Relaxed crystal structures

GaHf6N3 (P21/m), relaxed in r2SCAN:
{"group": "P2_1/m", "cell": {"a": 10.033, "b": 3.199, "c": 10.057, "beta": 108.67}, "sites": [["Ga", "2e", 0.1136, 0.25, 0.3713], ["Hf", "2e", 0.0451, 0.25, 0.8715], ["Hf", "2e", 0.2574, 0.25, 0.1693], ["Hf", "2e", 0.4507, 0.25, 0.737], ["Hf", "2e", 0.6379, 0.25, 0.5469], ["Hf", "2e", 0.6545, 0.25, 0.0509], ["Hf", "2e", 0.8423, 0.25, 0.3661], ["N", "2e", 0.2351, 0.25, 0.7856], ["N", "2e", 0.4502, 0.25, 0.3561], ["N", "2e", 0.8594, 0.25, 0.9779]]}

Hf3Cu3N (Fd-3m), relaxed in r2SCAN:
{"group": "Fd-3m", "origin": 2, "cell": {"a": 11.724}, "sites": [["Hf", "48f", 0.4335, 0.125, 0.125], ["Cu", "16c", 0, 0, 0], ["Cu", "32e", 0.2069, 0.2069, 0.2069], ["N", "16d", 0.5, 0.5, 0.5]]}

HfZr2N4 (Cmcm), relaxed in r2SCANh:
{"group": "Cmcm", "cell": {"a": 3.109, "b": 10.42, "c": 10.457}, "sites": [["Hf", "4c", 0, 0.1158, 0.25], ["Zr", "8f", 0, 0.3685, 0.074], ["N", "4a", 0, 0, 0], ["N", "4c", 0, 0.4768, 0.25], ["N", "8f", 0, 0.2709, 0.6221]]}

HfZr2N4 (Pnma), relaxed in r2SCANh:
{"group": "Pnma", "cell": {"a": 9.144, "b": 3.171, "c": 11.233}, "sites": [["Hf", "4c", 0.4324, 0.25, 0.1132], ["Zr", "4c", 0.4019, 0.25, 0.6064], ["Zr", "4c", 0.7455, 0.25, 0.6511], ["N", "4c", 0.2285, 0.25, 0.2003], ["N", "4c", 0.1537, 0.25, 0.4809], ["N", "4c", 0.4904, 0.25, 0.7904], ["N", "4c", 0.4268, 0.25, 0.4121]]}
